Relaxed structures from a DFT study of Cl substituting for Ti at the coincidence interface of C54 TiSi2(001) with bcc Ta(110)

They can include metastable forms and reference structures, such as a clean host or a free molecule. Learned potentials proposed many of the starting structures, and made any amorphous part.

A slab (ClSi72Ta60Ti35), relaxed in r2SCAN with the first 33 atoms held:
168
Lattice="7.1153 4.1324 0 -7.2 12.3972 0 0 0 33.49" pbc="T T F"
Ta 2.035 4.507 12.971
Ta -0.79 9.544 13.303
Ta -2.353 11.867 13.297
Ta -1.022 14.981 13.343
Ta 0.564 1.54 13.354
Ta 3.406 1.986 13.377
Ta -0.773 4.052 13.422
Ta 4.842 4.965 13.412
Ta -2.115 6.433 13.356
Ta 0.659 7.025 13.376
Ta 3.507 7.469 13.354
Ta -3.633 8.828 13.431
Ta 0.491 12.584 13.43
Ta 2.095 10.055 13.56
Ta -5.242 11.346 13.56
Si 4.44 3.232 15.46
Si -0.367 5.791 15.47
Si -2.848 10.268 15.456
Si -0.292 11.151 15.455
Si 2.057 1.671 15.593
Ti 2.036 4.512 15.587
Si -3.042 7.256 15.608
Si 2.013 7.353 15.588
Si -0.079 14.169 15.589
Si -0.278 2.968 15.663
Ti 6.833 4.409 15.73
Si 4.355 6.055 15.655
Ti -0.439 8.493 15.702
Ti 4.353 8.743 15.731
Ti -2.695 12.928 15.699
Ti 1.993 12.774 15.815
Si 1.973 9.988 16.05
Si -5.097 11.433 16.051
Ta 1.314 2.972 6.507
Ta 4.163 3.527 6.511
Ta -0.099 5.486 6.513
Ta 2.75 6.041 6.508
Ta 5.589 6.573 6.518
Ta -1.557 7.955 6.532
Ta 1.311 8.522 6.531
Ta 4.16 9.089 6.517
Ta -2.995 10.424 6.543
Ta -0.142 10.984 6.543
Ta 2.704 11.54 6.54
Ta -4.448 12.887 6.529
Ta -1.58 13.453 6.53
Ta 1.274 14.001 6.538
Ta -0.181 16.454 6.515
Ta 0.605 1.456 8.72
Ta -0.818 3.963 8.709
Ta 2.032 4.507 8.686
Ta 4.882 5.051 8.707
Ta -2.239 6.445 8.747
Ta 0.606 7.007 8.72
Ta 3.459 7.557 8.721
Ta -0.834 9.474 8.749
Ta -2.304 11.934 8.747
Ta -3.742 14.402 8.717
Ta -0.898 14.964 8.743
Ta -3.698 8.911 8.771
Ta 2.022 10.036 8.766
Ta -5.159 11.373 8.764
Ta 0.56 12.497 8.77
Ta 1.278 2.923 10.995
Ta 4.162 3.523 11.012
Ta 6.998 4.078 11.043
Ta -0.098 5.489 11.017
Ta 2.787 6.09 10.993
Ta 5.591 6.574 11.048
Ta -1.533 7.944 11.042
Ta 4.183 9.069 11.049
Ta -1.605 13.463 11.036
Ta 1.333 8.558 11.071
Ta -3.013 10.413 11.061
Ta -0.126 10.993 11.063
Ta 2.704 11.528 11.111
Ta -4.469 12.851 11.069
Ta 1.272 14.013 11.108
Si 3.284 3.852 17.726
Si 0.792 5.187 17.737
Ti -1.572 14.862 17.75
Ti 0.884 2.433 17.823
Si -1.463 3.828 17.814
Si 5.548 5.22 17.8
Ti -1.555 6.558 17.764
Ti 3.199 6.606 17.826
Si 0.842 7.965 17.816
Si -1.633 9.284 17.813
Si -1.506 12.115 17.796
Si -3.967 13.451 17.807
Si -3.898 7.965 17.917
Si -6.34 12.116 17.942
Si 0.765 13.438 17.901
Si 3.204 9.311 17.957
Ti -3.863 10.68 17.957
Ti 0.727 10.722 17.961
Ti 3.235 2.467 19.924
Si 5.646 3.849 19.927
Si 0.883 3.869 19.934
Si 3.182 5.176 19.925
Si -1.605 13.46 19.928
Si 0.837 1.085 19.989
Si -1.591 5.186 19.969
Ti 0.827 6.568 19.953
Ti 5.587 6.589 19.969
Si -1.506 7.957 19.965
Si 3.241 7.953 20.021
Si 0.782 9.278 20.02
Ti -1.557 10.702 19.982
Si -3.912 12.132 19.99
Si 0.844 12.111 20.042
Ti 0.813 14.84 20.013
Si -3.959 9.294 20.061
Ti 3.189 10.701 20.051
Si -2.746 14.175 22.049
Si -0.299 1.792 22.076
Si 2.017 3.133 22.057
Ti -0.321 4.539 22.102
Ti 4.419 4.53 22.063
Si 2.101 5.926 22.056
Ti 2.024 8.653 22.137
Si -5.105 10.027 22.143
Si -2.798 11.375 22.096
Si 1.93 11.379 22.142
Ti -5.151 12.777 22.095
Ti -0.409 12.774 22.11
Si -0.453 15.518 22.069
Si -2.645 5.92 22.193
Si -0.415 7.236 22.15
Si 4.393 7.289 22.151
Ti -2.735 8.609 22.167
Si -0.351 9.993 22.162
Si 2.092 1.789 24.213
Si -0.308 3.124 24.215
Si 4.386 3.114 24.186
Ti 2.108 4.514 24.204
Ti 6.804 4.51 24.171
Si 4.491 5.889 24.23
Ti -2.776 12.805 24.194
Si -0.358 14.197 24.214
Si -0.027 5.898 24.257
Si 2.028 7.233 24.265
Si -2.803 10.05 24.252
Si 2.03 10.057 24.289
Si -5.203 11.405 24.258
Si -0.437 11.391 24.252
Ti 1.936 12.787 24.281
Si -2.989 7.288 24.355
Ti -0.356 8.619 24.399
Ti 4.37 8.645 24.391
Si -1.542 6.407 25.91
Si -1.386 3.547 26.334
Si 1.971 8.609 26.27
Si -3.983 13.521 26.318
Ti -1.613 14.839 26.342
Ti 0.865 2.391 26.37
Si 3.289 3.713 26.371
Si 5.618 5.088 26.355
Ti 3.3 6.454 26.383
Si -1.689 9.705 26.367
Ti -3.966 10.821 26.399
Ti 0.765 10.829 26.392
Si -6.396 12.102 26.357
Si -1.529 12.203 26.363
Si 0.707 13.619 26.422
Si 1.263 4.916 26.665
Si -4.391 8.326 26.787
Cl -1.554 6.617 27.994

A slab (Si72Ta60Ti36), relaxed in r2SCAN with the first 33 atoms held:
168
Lattice="7.1153 4.1324 0 -7.2 12.3972 0 0 0 33.49" pbc="T T F"
Ta 2.035 4.507 12.971
Ta -0.79 9.544 13.303
Ta -2.353 11.867 13.297
Ta -1.022 14.981 13.343
Ta 0.564 1.54 13.354
Ta 3.406 1.986 13.377
Ta -0.773 4.052 13.422
Ta 4.842 4.965 13.412
Ta -2.115 6.433 13.356
Ta 0.659 7.025 13.376
Ta 3.507 7.469 13.354
Ta -3.633 8.828 13.431
Ta 0.491 12.584 13.43
Ta 2.095 10.055 13.56
Ta -5.242 11.346 13.56
Si 4.44 3.232 15.46
Si -0.367 5.791 15.47
Si -2.848 10.268 15.456
Si -0.292 11.151 15.455
Si 2.057 1.671 15.593
Ti 2.036 4.512 15.587
Si -3.042 7.256 15.608
Si 2.013 7.353 15.588
Si -0.079 14.169 15.589
Si -0.278 2.968 15.663
Ti 6.833 4.409 15.73
Si 4.355 6.055 15.655
Ti -0.439 8.493 15.702
Ti 4.353 8.743 15.731
Ti -2.695 12.928 15.699
Ti 1.993 12.774 15.815
Si 1.973 9.988 16.05
Si -5.097 11.433 16.051
Ta 1.314 2.972 6.508
Ta 4.163 3.527 6.512
Ta -0.099 5.486 6.513
Ta 2.75 6.041 6.508
Ta 5.589 6.573 6.518
Ta -1.557 7.955 6.532
Ta 1.311 8.522 6.531
Ta 4.16 9.088 6.517
Ta -2.995 10.424 6.543
Ta -0.142 10.983 6.543
Ta 2.704 11.54 6.54
Ta -4.448 12.887 6.53
Ta -1.579 13.453 6.53
Ta 1.274 14.001 6.538
Ta -0.181 16.454 6.515
Ta 0.605 1.456 8.72
Ta -0.818 3.963 8.709
Ta 2.032 4.507 8.686
Ta 4.882 5.051 8.708
Ta -2.239 6.445 8.747
Ta 0.606 7.007 8.72
Ta 3.459 7.557 8.721
Ta -0.834 9.474 8.749
Ta -2.303 11.934 8.747
Ta -3.742 14.402 8.718
Ta -0.898 14.964 8.743
Ta -3.698 8.911 8.771
Ta 2.022 10.036 8.767
Ta -5.159 11.373 8.764
Ta 0.561 12.497 8.77
Ta 1.278 2.923 10.995
Ta 4.162 3.522 11.012
Ta 6.998 4.078 11.043
Ta -0.098 5.49 11.017
Ta 2.788 6.09 10.993
Ta 5.591 6.574 11.048
Ta -1.533 7.944 11.042
Ta 4.183 9.069 11.049
Ta -1.605 13.462 11.036
Ta 1.333 8.558 11.071
Ta -3.013 10.413 11.061
Ta -0.126 10.993 11.063
Ta 2.704 11.528 11.111
Ta -4.469 12.851 11.069
Ta 1.272 14.013 11.108
Si 3.284 3.846 17.721
Si 0.796 5.187 17.728
Ti 0.881 2.424 17.82
Si -1.469 3.824 17.805
Si 5.55 5.212 17.798
Ti -1.551 6.564 17.757
Ti 3.199 6.607 17.822
Si 0.845 7.976 17.815
Si -1.629 9.298 17.811
Si -1.504 12.116 17.807
Si -3.969 13.444 17.809
Ti -1.573 14.856 17.751
Si -3.892 7.973 17.919
Si -6.338 12.104 17.949
Si 0.762 13.436 17.911
Si 3.206 9.32 17.959
Ti -3.863 10.683 17.959
Ti 0.731 10.727 17.969
Ti 3.241 2.462 19.922
Si 5.65 3.839 19.926
Si 0.887 3.861 19.912
Si -1.581 5.189 19.938
Si 3.182 5.173 19.912
Ti 0.828 6.567 19.937
Si -1.513 7.964 19.947
Si -1.597 13.455 19.945
Si 0.845 1.077 19.992
Ti 5.589 6.585 19.954
Si 3.233 7.956 20.014
Si 0.78 9.287 20.04
Ti -1.552 10.704 19.995
Si -3.899 12.129 20.008
Ti 0.823 14.833 20.036
Si -3.971 9.306 20.061
Ti 3.186 10.712 20.059
Si 0.851 12.112 20.067
Si 2.008 3.125 22.038
Si 2.097 5.93 22.035
Si -0.305 1.787 22.065
Ti -0.324 4.524 22.052
Ti 4.407 4.524 22.051
Si -2.641 5.894 22.138
Si -0.393 7.286 22.12
Si 4.385 7.276 22.124
Ti -2.711 8.637 22.13
Ti 2.036 8.667 22.148
Si -2.814 11.348 22.116
Ti -5.158 12.757 22.113
Ti -0.406 12.763 22.146
Si -2.758 14.162 22.06
Si -0.457 15.514 22.072
Si -5.082 10.002 22.203
Si -0.314 10.034 22.196
Si 1.969 11.414 22.195
Si -0.077 5.898 24.133
Si 2.062 1.792 24.212
Si -0.354 3.128 24.198
Si 4.344 3.131 24.175
Ti 2.069 4.52 24.167
Ti 6.785 4.517 24.162
Si 4.469 5.902 24.217
Si -2.836 7.229 24.219
Ti -2.804 12.782 24.212
Si -0.403 14.225 24.214
Si 2.006 7.229 24.271
Ti 4.376 8.633 24.346
Si 2.055 10.059 24.306
Si -5.216 11.398 24.318
Si -0.469 11.414 24.34
Ti -0.348 8.625 24.443
Si -2.722 9.946 24.379
Ti 1.993 12.783 24.427
Si -1.319 6.226 26.024
Si -1.399 3.627 26.345
Si 3.175 3.765 26.327
Si 5.61 5.148 26.32
Si 1.945 8.582 26.277
Si -4.037 13.526 26.328
Ti -1.708 14.915 26.33
Ti 0.837 2.423 26.369
Ti 3.281 6.447 26.396
Ti 0.925 10.908 26.415
Si -6.446 12.165 26.402
Si 0.499 13.733 26.446
Si 1.056 5.051 26.525
Ti -2.89 8.111 26.52
Ti -3.949 10.821 26.466
Si -1.663 12.33 26.451
Si -1.387 9.984 26.696
Si -4.97 8.661 27.643
